Relaxed structures from a DFT study of SiH2(NEt2)2 adsorbed on Si(100)-(2×1), with one OH and one H on each dimer, and every OH on the same side of the row

They can include metastable forms and reference structures, such as a clean host or a free molecule. Learned potentials proposed many of the starting structures, and made any amorphous part.

A slab (C8H70N2O8Si113), relaxed in r2SCAN+rVV10 with the first 64 atoms held:
201
Lattice="15.3747 0 0 0 15.3747 0 0 0 35" pbc="T T F"
H 1.139 0 5.006
H 2.704 0 5.006
H 4.983 0 5.006
H 6.548 0 5.006
H 8.827 0 5.006
H 10.392 0 5.006
H 12.671 0 5.006
H 14.235 0 5.006
H 1.137 3.844 5
H 2.707 3.844 5
H 4.98 3.844 5
H 6.551 3.844 5
H 8.824 3.844 5
H 10.395 3.844 5
H 12.668 3.844 5
H 14.238 3.844 5
H 1.139 7.687 5.006
H 2.704 7.687 5.006
H 4.983 7.687 5.006
H 6.548 7.687 5.006
H 8.827 7.687 5.006
H 10.392 7.687 5.006
H 12.671 7.687 5.006
H 14.235 7.687 5.006
H 1.137 11.531 5
H 2.707 11.531 5
H 4.98 11.531 5
H 6.551 11.531 5
H 8.824 11.531 5
H 10.395 11.531 5
H 12.668 11.531 5
H 14.238 11.531 5
Si 0 0 5.928
Si 3.844 0 5.928
Si 7.687 0 5.928
Si 11.531 0 5.928
Si 0 3.844 5.928
Si 3.844 3.844 5.928
Si 7.687 3.844 5.928
Si 11.531 3.844 5.928
Si 0 7.687 5.928
Si 3.844 7.687 5.928
Si 7.687 7.687 5.928
Si 11.531 7.687 5.928
Si 0 11.531 5.928
Si 3.844 11.531 5.928
Si 7.687 11.531 5.928
Si 11.531 11.531 5.928
Si 0 1.922 7.287
Si 3.844 1.922 7.287
Si 7.687 1.922 7.287
Si 11.531 1.922 7.287
Si 0 5.766 7.287
Si 3.844 5.766 7.287
Si 7.687 5.766 7.287
Si 11.531 5.766 7.287
Si 0 9.609 7.287
Si 3.844 9.609 7.287
Si 7.687 9.609 7.287
Si 11.531 9.609 7.287
Si 0 13.453 7.287
Si 3.844 13.453 7.287
Si 7.687 13.453 7.287
Si 11.531 13.453 7.287
Si 1.921 1.956 8.642
Si 5.768 1.955 8.647
Si 9.607 1.954 8.647
Si 13.454 1.955 8.642
Si 1.92 5.735 8.644
Si 5.769 5.734 8.647
Si 9.604 5.733 8.647
Si 13.456 5.737 8.642
Si 1.921 9.639 8.643
Si 5.767 9.642 8.645
Si 9.608 9.641 8.645
Si 13.453 9.64 8.644
Si 1.917 13.421 8.642
Si 5.772 13.426 8.647
Si 9.602 13.425 8.647
Si 13.458 13.418 8.64
Si 1.91 0.001 9.916
Si 5.784 0.005 9.929
Si 9.586 0.004 9.93
Si 1.92 7.687 9.924
Si 5.766 7.688 9.924
Si 9.605 7.688 9.925
Si 13.452 7.688 9.925
Si 13.466 15.371 9.911
Si 1.921 3.844 10.081
Si 5.776 3.843 10.087
Si 9.596 3.842 10.087
Si 13.462 3.847 10.075
Si 1.919 11.529 10.076
Si 5.77 11.533 10.081
Si 9.607 11.532 10.081
Si 13.454 11.53 10.08
Si -0.001 7.678 11.246
Si 3.843 7.666 11.242
Si 7.685 7.678 11.249
Si 11.528 7.668 11.242
Si 3.842 15.345 11.207
Si 11.534 15.332 11.2
Si 7.684 0.022 11.297
Si 15.372 0.003 11.258
Si 0.002 3.837 11.488
Si 3.848 3.839 11.47
Si 7.684 3.824 11.514
Si 11.534 3.849 11.455
Si 0 11.528 11.479
Si 3.842 11.52 11.467
Si 7.69 11.533 11.486
Si 11.532 11.523 11.475
Si 11.536 1.799 12.63
Si 3.85 1.794 12.665
Si 0.002 5.859 12.733
Si 3.846 5.851 12.737
Si 7.686 5.86 12.737
Si 11.531 5.851 12.735
Si 3.836 9.5 12.714
Si 7.681 9.508 12.732
Si 11.523 9.499 12.717
Si 15.369 9.506 12.73
Si 0 13.548 12.73
Si 3.836 13.539 12.706
Si 7.689 13.55 12.749
Si 11.53 13.542 12.722
Si 0.001 1.827 12.764
Si 7.67 1.831 12.84
Si 1.957 1.215 13.939
Si 9.677 1.228 13.944
Si 13.406 1.209 13.92
Si 1.924 6.474 13.946
Si 9.61 6.473 13.947
Si 13.454 6.473 13.943
Si 1.917 8.898 13.948
Si 5.748 8.902 13.95
Si 13.438 8.896 13.947
Si 5.746 14.141 13.935
Si 1.926 14.161 13.933
Si 9.621 14.175 13.947
Si 13.45 14.163 13.936
Si 5.685 1.192 14.016
Si 5.766 6.478 13.95
Si 9.602 8.897 13.951
H 1.921 5.958 15.349
H 13.453 5.958 15.347
H 1.928 13.607 15.32
H 5.701 13.554 15.308
H 9.648 13.648 15.346
H 13.441 13.658 15.343
O 13.143 1.867 15.438
H 5.765 5.962 15.354
H 9.611 5.957 15.35
O 5.356 1.79 15.515
O 2.025 1.882 15.462
O 9.871 1.885 15.465
O 1.84 9.547 15.482
O 9.519 9.546 15.484
O 13.323 9.541 15.48
O 5.627 9.558 15.479
H 10.796 2.01 15.715
H 2.929 2.062 15.751
H 2.68 9.608 15.948
H 13.889 1.877 16.045
H 6.449 9.619 15.977
H 10.357 9.607 15.954
H 14.145 9.593 15.977
H 5.86 1.5 16.335
H 8.324 0.469 16.528
H 7.737 2.721 16.728
H 3.784 14.568 16.701
H 6.948 14.754 16.672
C 7.608 0.045 17.237
H 3.616 0.807 17.349
H 4.238 12.412 17.392
H 1.44 15.13 17.362
C 3.571 15.125 17.625
H 5.962 12.665 17.667
N 6.792 1.161 17.757
C 7.464 2.474 17.76
H 8.939 13.815 17.775
H 6.723 3.213 18.076
C 2.165 14.802 18.108
C 5.008 12.472 18.164
H 9.499 1.927 18.268
H 2.021 13.731 18.262
C 8.351 14.587 18.277
C 8.706 2.578 18.635
H 9.086 3.602 18.614
N 4.61 14.896 18.626
H 5.065 11.496 18.651
H 9.024 15.192 18.882
Si 5.648 0.807 19.034
H 7.657 14.081 18.952
H 1.955 15.317 19.047
H 4.907 2.086 19.182
C 4.694 13.556 19.189
H 8.489 2.314 19.673
H 3.757 13.305 19.702
H 5.467 13.567 19.962
H 6.299 0.429 20.317

A slab (C8H70N2O8Si113), relaxed in r2SCAN+rVV10 with the first 64 atoms held:
201
Lattice="15.3747 0 0 0 15.3747 0 0 0 35" pbc="T T F"
H 1.139 0 5.006
H 2.704 0 5.006
H 4.983 0 5.006
H 6.548 0 5.006
H 8.827 0 5.006
H 10.392 0 5.006
H 12.671 0 5.006
H 14.235 0 5.006
H 1.137 3.844 5
H 2.707 3.844 5
H 4.98 3.844 5
H 6.551 3.844 5
H 8.824 3.844 5
H 10.395 3.844 5
H 12.668 3.844 5
H 14.238 3.844 5
H 1.139 7.687 5.006
H 2.704 7.687 5.006
H 4.983 7.687 5.006
H 6.548 7.687 5.006
H 8.827 7.687 5.006
H 10.392 7.687 5.006
H 12.671 7.687 5.006
H 14.235 7.687 5.006
H 1.137 11.531 5
H 2.707 11.531 5
H 4.98 11.531 5
H 6.551 11.531 5
H 8.824 11.531 5
H 10.395 11.531 5
H 12.668 11.531 5
H 14.238 11.531 5
Si 0 0 5.928
Si 3.844 0 5.928
Si 7.687 0 5.928
Si 11.531 0 5.928
Si 0 3.844 5.928
Si 3.844 3.844 5.928
Si 7.687 3.844 5.928
Si 11.531 3.844 5.928
Si 0 7.687 5.928
Si 3.844 7.687 5.928
Si 7.687 7.687 5.928
Si 11.531 7.687 5.928
Si 0 11.531 5.928
Si 3.844 11.531 5.928
Si 7.687 11.531 5.928
Si 11.531 11.531 5.928
Si 0 1.922 7.287
Si 3.844 1.922 7.287
Si 7.687 1.922 7.287
Si 11.531 1.922 7.287
Si 0 5.766 7.287
Si 3.844 5.766 7.287
Si 7.687 5.766 7.287
Si 11.531 5.766 7.287
Si 0 9.609 7.287
Si 3.844 9.609 7.287
Si 7.687 9.609 7.287
Si 11.531 9.609 7.287
Si 0 13.453 7.287
Si 3.844 13.453 7.287
Si 7.687 13.453 7.287
Si 11.531 13.453 7.287
Si 1.921 1.956 8.643
Si 5.768 1.955 8.647
Si 9.607 1.955 8.646
Si 13.454 1.956 8.641
Si 1.92 5.736 8.643
Si 5.769 5.735 8.646
Si 9.605 5.735 8.646
Si 13.456 5.739 8.642
Si 1.921 9.64 8.643
Si 5.767 9.643 8.646
Si 9.608 9.643 8.646
Si 13.453 9.641 8.645
Si 1.917 13.421 8.641
Si 5.772 13.426 8.647
Si 9.602 13.425 8.646
Si 13.458 13.418 8.64
Si 1.911 0 9.915
Si 5.783 0.005 9.931
Si 9.588 0.004 9.929
Si 1.92 7.688 9.924
Si 5.766 7.689 9.924
Si 9.605 7.689 9.925
Si 13.452 7.689 9.925
Si 13.466 15.372 9.91
Si 1.92 3.846 10.079
Si 5.775 3.845 10.085
Si 9.597 3.844 10.084
Si 13.462 3.849 10.074
Si 1.92 11.53 10.078
Si 5.771 11.535 10.084
Si 9.607 11.533 10.083
Si 13.454 11.531 10.081
Si -0.001 7.679 11.246
Si 3.843 7.668 11.243
Si 7.685 7.681 11.249
Si 11.528 7.669 11.243
Si 3.841 15.343 11.21
Si 11.534 15.333 11.199
Si 7.685 0.022 11.295
Si 15.373 0.004 11.256
Si 0.002 3.838 11.486
Si 3.846 3.843 11.466
Si 7.685 3.828 11.51
Si 11.534 3.851 11.453
Si 0.001 11.529 11.479
Si 3.843 11.523 11.472
Si 7.691 11.537 11.49
Si 11.531 11.525 11.477
Si 11.539 1.802 12.627
Si 3.844 1.798 12.658
Si 0.002 5.86 12.732
Si 3.847 5.853 12.737
Si 7.686 5.862 12.736
Si 11.531 5.852 12.735
Si 3.837 9.501 12.716
Si 7.681 9.51 12.733
Si 11.524 9.5 12.719
Si 15.369 9.507 12.729
Si 3.839 13.54 12.717
Si 11.529 13.545 12.726
Si 0 13.55 12.728
Si 0.002 1.828 12.762
Si 7.674 1.836 12.831
Si 7.69 13.555 12.754
Si 1.956 1.22 13.942
Si 9.679 1.238 13.942
Si 13.408 1.212 13.918
Si 1.924 6.474 13.945
Si 9.61 6.473 13.947
Si 13.455 6.473 13.943
Si 1.916 8.898 13.948
Si 13.439 8.896 13.947
Si 1.923 14.166 13.932
Si 5.75 14.152 13.944
Si 13.451 14.166 13.935
Si 5.685 1.202 13.997
Si 5.767 6.479 13.95
Si 5.749 8.903 13.951
Si 9.602 8.897 13.951
Si 9.622 14.184 13.952
H 1.921 5.959 15.348
H 9.61 5.956 15.35
H 13.454 5.958 15.346
H 1.911 13.613 15.319
H 5.72 13.594 15.331
H 13.445 13.661 15.343
O 13.15 1.872 15.436
H 5.767 5.963 15.354
H 9.646 13.659 15.353
O 5.355 1.804 15.493
O 2.014 1.883 15.467
O 9.877 1.913 15.454
O 1.835 9.545 15.482
O 9.519 9.544 15.485
O 13.326 9.542 15.48
O 5.627 9.559 15.48
H 10.804 2.03 15.705
H 2.912 2.063 15.775
H 13.9 1.89 16.037
H 2.671 9.595 15.955
H 6.448 9.62 15.98
H 10.357 9.608 15.955
H 14.149 9.596 15.974
H 5.881 1.511 16.304
H 8.393 0.557 16.566
H 7.67 2.809 16.669
H 3.854 0.271 16.819
H 7.086 14.765 16.756
H 3.672 13.919 16.92
C 7.687 0.136 17.286
H 1.504 15.047 17.351
H 4.801 12.181 17.51
C 3.648 14.834 17.522
N 6.783 1.223 17.709
C 7.37 2.577 17.697
H 6.566 3.274 17.954
H 6.431 12.674 17.971
H 9.088 14.028 17.977
C 2.265 15.023 18.133
H 9.422 2.215 18.293
C 5.446 12.407 18.361
C 8.453 14.808 18.403
N 4.723 14.794 18.513
C 8.561 2.8 18.617
H 8.851 3.852 18.591
H 2.217 0.591 18.682
H 2.019 14.213 18.822
Si 5.565 0.847 18.907
H 4.685 2.045 18.881
H 5.545 11.492 18.95
H 9.086 0.121 18.963
H 7.774 14.33 19.112
C 4.878 13.53 19.222
H 3.913 13.213 19.639
H 8.326 2.535 19.651
H 5.535 13.7 20.079
H 6.126 0.65 20.271

A slab (C8H70N2O8Si113), relaxed in r2SCAN+rVV10 with the first 64 atoms held:
201
Lattice="15.3747 0 0 0 15.3747 0 0 0 35" pbc="T T F"
H 1.139 0 5.006
H 2.704 0 5.006
H 4.983 0 5.006
H 6.548 0 5.006
H 8.827 0 5.006
H 10.392 0 5.006
H 12.671 0 5.006
H 14.235 0 5.006
H 1.137 3.844 5
H 2.707 3.844 5
H 4.98 3.844 5
H 6.551 3.844 5
H 8.824 3.844 5
H 10.395 3.844 5
H 12.668 3.844 5
H 14.238 3.844 5
H 1.139 7.687 5.006
H 2.704 7.687 5.006
H 4.983 7.687 5.006
H 6.548 7.687 5.006
H 8.827 7.687 5.006
H 10.392 7.687 5.006
H 12.671 7.687 5.006
H 14.235 7.687 5.006
H 1.137 11.531 5
H 2.707 11.531 5
H 4.98 11.531 5
H 6.551 11.531 5
H 8.824 11.531 5
H 10.395 11.531 5
H 12.668 11.531 5
H 14.238 11.531 5
Si 0 0 5.928
Si 3.844 0 5.928
Si 7.687 0 5.928
Si 11.531 0 5.928
Si 0 3.844 5.928
Si 3.844 3.844 5.928
Si 7.687 3.844 5.928
Si 11.531 3.844 5.928
Si 0 7.687 5.928
Si 3.844 7.687 5.928
Si 7.687 7.687 5.928
Si 11.531 7.687 5.928
Si 0 11.531 5.928
Si 3.844 11.531 5.928
Si 7.687 11.531 5.928
Si 11.531 11.531 5.928
Si 0 1.922 7.287
Si 3.844 1.922 7.287
Si 7.687 1.922 7.287
Si 11.531 1.922 7.287
Si 0 5.766 7.287
Si 3.844 5.766 7.287
Si 7.687 5.766 7.287
Si 11.531 5.766 7.287
Si 0 9.609 7.287
Si 3.844 9.609 7.287
Si 7.687 9.609 7.287
Si 11.531 9.609 7.287
Si 0 13.453 7.287
Si 3.844 13.453 7.287
Si 7.687 13.453 7.287
Si 11.531 13.453 7.287
Si 1.922 1.957 8.643
Si 5.765 1.955 8.643
Si 9.609 1.951 8.644
Si 13.453 1.953 8.645
Si 1.915 5.742 8.647
Si 5.771 5.734 8.642
Si 9.602 5.732 8.64
Si 13.461 5.738 8.645
Si 1.919 9.642 8.647
Si 5.767 9.642 8.643
Si 9.608 9.642 8.644
Si 13.455 9.642 8.647
Si 1.918 13.42 8.646
Si 5.768 13.424 8.644
Si 9.607 13.422 8.644
Si 13.457 13.42 8.646
Si 1.923 0.003 9.919
Si 5.763 0.003 9.923
Si 9.609 -0.001 9.925
Si 13.451 -0.002 9.924
Si 1.896 7.695 9.935
Si 5.781 7.688 9.918
Si 9.593 7.684 9.915
Si 13.473 7.689 9.928
Si 1.922 3.848 10.078
Si 5.767 3.844 10.078
Si 9.606 3.842 10.076
Si 13.457 3.845 10.078
Si 1.909 11.529 10.088
Si 5.773 11.533 10.079
Si 9.607 11.532 10.081
Si 13.464 11.53 10.087
Si 3.845 7.65 11.203
Si 11.529 7.643 11.197
Si 11.53 15.349 11.249
Si 0.002 15.366 11.237
Si 3.841 15.358 11.244
Si 7.685 15.369 11.241
Si 7.688 7.694 11.27
Si 15.367 7.714 11.306
Si 3.845 3.836 11.474
Si 7.687 3.843 11.478
Si 11.53 3.834 11.466
Si 0.004 3.852 11.479
Si 3.845 11.535 11.46
Si 7.69 11.521 11.491
Si 11.534 11.529 11.466
Si 15.372 11.51 11.516
Si 3.841 9.487 12.641
Si 11.528 9.473 12.635
Si -0.001 1.824 12.712
Si 3.836 1.815 12.721
Si 7.681 1.821 12.725
Si 11.525 1.816 12.712
Si 11.531 5.847 12.713
Si 3.843 5.855 12.719
Si 7.69 5.858 12.736
Si 3.842 13.541 12.736
Si 7.684 13.549 12.723
Si 0.005 13.551 12.726
Si 0.001 5.861 12.752
Si 7.691 9.518 12.784
Si 11.534 13.534 12.75
Si 15.353 9.524 12.855
Si 1.909 1.212 13.946
Si 5.754 1.211 13.947
Si 9.604 1.215 13.944
Si 13.446 1.226 13.934
Si 1.935 6.478 13.948
Si 5.761 6.473 13.936
Si 9.619 6.47 13.934
Si 13.439 6.458 13.947
Si 5.714 8.894 13.925
Si 9.658 8.89 13.938
Si 1.921 14.164 13.947
Si 5.767 14.162 13.942
Si 9.6 14.17 13.937
Si 13.466 14.181 13.937
Si 1.982 8.905 13.96
Si 13.35 8.879 13.997
H 1.966 5.94 15.342
H 13.406 5.913 15.339
H 5.748 5.968 15.343
H 9.631 5.952 15.336
H 5.773 13.646 15.345
H 9.558 13.674 15.346
H 13.509 13.694 15.345
O 5.447 9.541 15.448
H 1.917 13.65 15.351
O 9.526 1.85 15.484
O 1.804 1.862 15.477
O 5.651 1.856 15.481
O 13.354 1.881 15.466
O 12.919 9.448 15.48
O 2.178 9.546 15.484
O 9.791 9.514 15.476
H 3.104 9.672 15.731
H 10.716 9.54 15.766
H 10.371 1.954 15.933
H 14.194 1.987 15.923
H 2.633 1.925 15.962
H 6.481 1.92 15.963
H 6.18 9.505 16.069
H 15.222 7.899 16.216
H 13.505 9.555 16.304
H 14.967 11.81 16.334
H 11.567 13.05 16.304
H 11.928 11.349 16.41
C 11.698 12.228 17.018
H 9.62 11.68 17.066
C 0.069 7.848 17.285
H 1.058 7.4 17.391
H 0.801 9.844 17.383
H 13.356 15.17 17.438
H 11.607 14.966 17.495
H 14.718 7.177 17.747
Si 14.327 11.666 17.67
N 14.13 9.919 17.805
C 10.387 12.015 17.765
C 0.06 9.234 17.906
N 12.845 12.482 17.89
C 12.517 14.953 18.1
H 10.035 12.936 18.233
H 12.132 9.77 18.363
H 10.492 11.259 18.547
H 13.059 8.306 18.592
C 13.096 9.393 18.711
H 15.253 12.198 18.709
H 12.436 0.384 18.833
C 12.708 13.614 18.802
H 0.379 9.178 18.955
H 13.605 13.656 19.423
H 11.868 13.436 19.485
C 13.281 9.755 20.178
H 13.242 10.838 20.317
H 14.234 9.395 20.569
H 12.487 9.31 20.781

A slab (C8H70N2O8Si113), relaxed in r2SCAN+rVV10 with the first 64 atoms held:
201
Lattice="15.3747 0 0 0 15.3747 0 0 0 35" pbc="T T F"
H 1.139 0 5.006
H 2.704 0 5.006
H 4.983 0 5.006
H 6.548 0 5.006
H 8.827 0 5.006
H 10.392 0 5.006
H 12.671 0 5.006
H 14.235 0 5.006
H 1.137 3.844 5
H 2.707 3.844 5
H 4.98 3.844 5
H 6.551 3.844 5
H 8.824 3.844 5
H 10.395 3.844 5
H 12.668 3.844 5
H 14.238 3.844 5
H 1.139 7.687 5.006
H 2.704 7.687 5.006
H 4.983 7.687 5.006
H 6.548 7.687 5.006
H 8.827 7.687 5.006
H 10.392 7.687 5.006
H 12.671 7.687 5.006
H 14.235 7.687 5.006
H 1.137 11.531 5
H 2.707 11.531 5
H 4.98 11.531 5
H 6.551 11.531 5
H 8.824 11.531 5
H 10.395 11.531 5
H 12.668 11.531 5
H 14.238 11.531 5
Si 0 0 5.928
Si 3.844 0 5.928
Si 7.687 0 5.928
Si 11.531 0 5.928
Si 0 3.844 5.928
Si 3.844 3.844 5.928
Si 7.687 3.844 5.928
Si 11.531 3.844 5.928
Si 0 7.687 5.928
Si 3.844 7.687 5.928
Si 7.687 7.687 5.928
Si 11.531 7.687 5.928
Si 0 11.531 5.928
Si 3.844 11.531 5.928
Si 7.687 11.531 5.928
Si 11.531 11.531 5.928
Si 0 1.922 7.287
Si 3.844 1.922 7.287
Si 7.687 1.922 7.287
Si 11.531 1.922 7.287
Si 0 5.766 7.287
Si 3.844 5.766 7.287
Si 7.687 5.766 7.287
Si 11.531 5.766 7.287
Si 0 9.609 7.287
Si 3.844 9.609 7.287
Si 7.687 9.609 7.287
Si 11.531 9.609 7.287
Si 0 13.453 7.287
Si 3.844 13.453 7.287
Si 7.687 13.453 7.287
Si 11.531 13.453 7.287
Si 1.923 1.955 8.646
Si 5.765 1.954 8.645
Si 9.609 1.954 8.644
Si 13.452 1.953 8.643
Si 1.925 5.737 8.646
Si 5.761 5.735 8.645
Si 9.613 5.734 8.641
Si 13.45 5.736 8.644
Si 1.923 9.642 8.645
Si 5.766 9.642 8.644
Si 9.61 9.641 8.644
Si 13.452 9.641 8.643
Si 1.926 13.425 8.646
Si 5.761 13.424 8.646
Si 9.613 13.422 8.641
Si 13.45 13.421 8.643
Si 1.929 0.004 9.927
Si 5.755 0.003 9.926
Si 9.615 -0.001 9.92
Si 13.445 -0.001 9.92
Si 1.926 7.691 9.928
Si 5.758 7.69 9.923
Si 9.615 7.686 9.918
Si 13.448 7.69 9.922
Si 1.929 3.846 10.084
Si 5.761 3.843 10.082
Si 9.612 3.845 10.08
Si 13.45 3.843 10.078
Si 1.926 11.533 10.082
Si 5.762 11.531 10.08
Si 9.615 11.533 10.078
Si 13.451 11.53 10.08
Si 7.689 7.657 11.225
Si 15.372 7.667 11.235
Si 7.687 15.347 11.225
Si 15.37 15.348 11.227
Si 3.842 0.005 11.269
Si 3.844 7.692 11.259
Si 11.529 7.683 11.251
Si 11.529 15.37 11.254
Si 0 3.839 11.467
Si 3.847 3.838 11.495
Si 7.687 3.845 11.471
Si 11.532 3.838 11.483
Si 0 11.523 11.472
Si 3.845 11.524 11.488
Si 7.691 11.529 11.466
Si 11.532 11.526 11.486
Si 7.683 1.807 12.682
Si 11.527 1.823 12.747
Si 15.363 1.807 12.688
Si 15.372 5.85 12.727
Si 3.853 5.865 12.734
Si 7.683 5.857 12.737
Si 11.532 5.859 12.73
Si 7.688 9.493 12.677
Si 11.526 9.508 12.745
Si 15.369 9.498 12.706
Si 3.849 13.545 12.736
Si 7.688 13.54 12.729
Si 11.534 13.547 12.736
Si 15.371 13.538 12.726
Si 3.836 1.829 12.778
Si 3.834 9.514 12.761
Si 1.874 1.188 13.946
Si 9.578 1.209 13.938
Si 1.922 6.468 13.927
Si 9.611 6.471 13.942
Si 13.454 6.472 13.942
Si 5.787 8.925 13.942
Si 9.58 8.894 13.939
Si 1.92 14.146 13.937
Si 5.771 14.162 13.947
Si 9.609 14.162 13.941
Si 13.457 14.164 13.946
Si 5.79 1.212 13.951
Si 13.462 1.214 13.951
Si 5.767 6.494 13.954
Si 1.888 8.881 13.958
Si 13.458 8.895 13.952
H 1.915 5.967 15.329
H 5.764 5.961 15.348
H 9.618 5.955 15.344
H 13.443 5.952 15.343
H 1.911 13.64 15.343
H 5.778 13.645 15.349
H 13.461 13.644 15.347
H 9.602 13.651 15.346
O 5.821 9.633 15.447
O 1.635 1.79 15.485
O 5.829 1.861 15.485
O 9.398 1.86 15.465
O 13.436 1.865 15.482
O 1.7 9.474 15.503
O 9.407 9.544 15.468
O 13.414 9.537 15.487
H 6.704 9.785 15.803
H 6.712 1.954 15.86
H 14.298 1.959 15.901
H 14.27 9.617 15.921
H 10.188 1.891 16.013
H 10.207 9.598 16.001
H 2.368 1.717 16.106
H 2.382 9.211 16.132
H 2.854 4.018 16.183
H 0.643 3.865 16.749
H 3.655 7.54 16.716
H 4.393 4.568 16.819
H 0.168 5.562 16.825
C 3.405 4.205 17.116
H 7.312 5.913 17.134
H 5.832 7.976 17.155
H 4.16 2.195 17.27
H 8.198 7.435 17.302
C 0.363 4.674 17.428
C 7.487 6.766 17.794
C 3.577 2.894 17.874
H 14.808 4.391 17.926
N 2.76 5.258 17.895
Si 3.502 6.795 18.011
H 2.616 2.434 18.124
C 6.188 7.51 18.075
C 1.453 4.947 18.459
N 5.115 6.657 18.57
H 7.959 6.398 18.707
H 4.116 3.05 18.811
H 6.393 8.335 18.773
H 2.563 7.575 18.872
H 1.539 4.083 19.131
H 1.154 5.79 19.086
H 6.206 5.18 19.595
C 5.398 5.899 19.784
H 4.511 5.301 20.012
H 6.681 7.316 20.827
C 5.755 6.761 20.989
H 4.962 7.481 21.198
H 5.895 6.137 21.874

A slab (H48O8Si112), relaxed in r2SCAN+rVV10 with the first 64 atoms held:
168
Lattice="15.3747 0 0 0 15.3747 0 0 0 28" pbc="T T F"
H 1.139 0 5.006
H 2.704 0 5.006
H 4.983 0 5.006
H 6.548 0 5.006
H 8.827 0 5.006
H 10.392 0 5.006
H 12.671 0 5.006
H 14.235 0 5.006
H 1.137 3.844 5
H 2.707 3.844 5
H 4.98 3.844 5
H 6.551 3.844 5
H 8.824 3.844 5
H 10.395 3.844 5
H 12.668 3.844 5
H 14.238 3.844 5
H 1.139 7.687 5.006
H 2.704 7.687 5.006
H 4.983 7.687 5.006
H 6.548 7.687 5.006
H 8.827 7.687 5.006
H 10.392 7.687 5.006
H 12.671 7.687 5.006
H 14.235 7.687 5.006
H 1.137 11.531 5
H 2.707 11.531 5
H 4.98 11.531 5
H 6.551 11.531 5
H 8.824 11.531 5
H 10.395 11.531 5
H 12.668 11.531 5
H 14.238 11.531 5
Si 0 0 5.928
Si 3.844 0 5.928
Si 7.687 0 5.928
Si 11.531 0 5.928
Si 0 3.844 5.928
Si 3.844 3.844 5.928
Si 7.687 3.844 5.928
Si 11.531 3.844 5.928
Si 0 7.687 5.928
Si 3.844 7.687 5.928
Si 7.687 7.687 5.928
Si 11.531 7.687 5.928
Si 0 11.531 5.928
Si 3.844 11.531 5.928
Si 7.687 11.531 5.928
Si 11.531 11.531 5.928
Si 0 1.922 7.287
Si 3.844 1.922 7.287
Si 7.687 1.922 7.287
Si 11.531 1.922 7.287
Si 0 5.766 7.287
Si 3.844 5.766 7.287
Si 7.687 5.766 7.287
Si 11.531 5.766 7.287
Si 0 9.609 7.287
Si 3.844 9.609 7.287
Si 7.687 9.609 7.287
Si 11.531 9.609 7.287
Si 0 13.453 7.287
Si 3.844 13.453 7.287
Si 7.687 13.453 7.287
Si 11.531 13.453 7.287
Si 1.922 1.954 8.644
Si 5.765 1.954 8.645
Si 9.609 1.954 8.644
Si 13.453 1.954 8.644
Si 1.922 5.735 8.644
Si 5.765 5.735 8.644
Si 9.609 5.735 8.644
Si 13.453 5.735 8.644
Si 1.922 9.641 8.644
Si 5.766 9.641 8.645
Si 9.609 9.641 8.644
Si 13.453 9.641 8.644
Si 1.922 13.423 8.644
Si 5.765 13.423 8.644
Si 9.609 13.423 8.644
Si 13.453 13.423 8.644
Si 1.921 0.001 9.923
Si 5.763 0.001 9.923
Si 9.608 0.001 9.923
Si 13.451 0.001 9.923
Si 1.921 7.688 9.923
Si 5.764 7.688 9.924
Si 9.608 7.688 9.923
Si 13.451 7.688 9.923
Si 1.923 3.844 10.081
Si 5.766 3.844 10.081
Si 9.611 3.844 10.081
Si 13.453 3.844 10.081
Si 1.923 11.532 10.08
Si 5.766 11.532 10.081
Si 9.61 11.532 10.081
Si 13.454 11.532 10.08
Si 3.842 7.674 11.243
Si 7.686 7.673 11.243
Si 11.529 7.674 11.243
Si 15.373 7.673 11.243
Si 3.842 15.362 11.245
Si 7.686 15.36 11.241
Si 11.529 15.362 11.245
Si 15.373 15.36 11.241
Si 0.001 3.84 11.478
Si 3.845 3.839 11.48
Si 7.689 3.84 11.478
Si 11.532 3.839 11.48
Si 0.001 11.526 11.478
Si 3.845 11.527 11.479
Si 7.689 11.526 11.479
Si 11.532 11.527 11.479
Si 3.838 1.816 12.726
Si 7.681 1.815 12.719
Si 11.525 1.816 12.726
Si 15.368 1.815 12.719
Si 0.001 5.856 12.733
Si 3.845 5.856 12.733
Si 7.689 5.856 12.733
Si 11.532 5.857 12.733
Si 3.837 9.503 12.723
Si 7.681 9.503 12.722
Si 11.525 9.503 12.722
Si 15.368 9.503 12.722
Si 0.001 13.543 12.732
Si 3.845 13.544 12.734
Si 7.688 13.543 12.732
Si 11.532 13.544 12.733
Si 1.909 1.209 13.947
Si 5.758 1.21 13.948
Si 9.596 1.209 13.947
Si 13.445 1.21 13.948
Si 1.923 6.474 13.944
Si 5.767 6.474 13.944
Si 9.611 6.474 13.944
Si 13.455 6.474 13.944
Si 1.911 8.897 13.947
Si 5.755 8.897 13.948
Si 9.598 8.897 13.947
Si 13.443 8.897 13.947
Si 1.923 14.161 13.944
Si 5.768 14.162 13.944
Si 9.611 14.161 13.944
Si 13.455 14.162 13.944
H 1.922 5.958 15.347
H 5.766 5.958 15.347
H 9.61 5.958 15.347
H 13.454 5.958 15.347
H 1.921 13.645 15.347
H 5.767 13.645 15.347
H 9.609 13.645 15.347
H 13.455 13.646 15.347
O 1.796 1.855 15.479
O 5.667 1.858 15.479
O 9.484 1.856 15.479
O 13.353 1.858 15.479
O 1.808 9.545 15.479
O 5.653 9.544 15.479
O 9.495 9.544 15.479
O 13.342 9.546 15.478
H 2.618 1.909 15.975
H 6.499 1.924 15.957
H 10.306 1.909 15.975
H 14.186 1.924 15.957
H 2.635 9.605 15.967
H 6.481 9.604 15.966
H 10.323 9.604 15.967
H 14.17 9.607 15.964

The free adsorbate (C8H22N2Si), relaxed in r2SCAN+rVV10:
33
C8H22N2Si
Si -0.195 0.605 1.104
H 0.412 -0.061 2.292
H -0.859 1.862 1.557
C 2.639 -0.652 -0.259
C 1.576 0.181 -0.967
N 0.893 1.144 -0.109
C 1.285 2.535 -0.268
C 2.703 2.853 0.197
H 3.411 -0.02 0.181
H 2.192 -1.239 0.546
H 3.114 -1.347 -0.956
H 2.026 0.73 -1.802
H 0.834 -0.498 -1.405
H 1.182 2.819 -1.325
H 0.576 3.151 0.291
H 3.444 2.296 -0.379
H 2.83 2.597 1.251
H 2.918 3.917 0.071
C -1.131 -3.077 0.234
C -1.49 -1.874 1.099
N -1.229 -0.595 0.455
C -1.999 -0.302 -0.747
C -3.499 -0.169 -0.509
H -0.087 -3.025 -0.081
H -1.753 -3.136 -0.66
H -1.277 -4.002 0.795
H -2.541 -1.949 1.408
H -0.901 -1.904 2.019
H -1.612 0.632 -1.165
H -1.817 -1.069 -1.511
H -3.938 -1.108 -0.166
H -3.702 0.595 0.243
H -4.007 0.112 -1.433
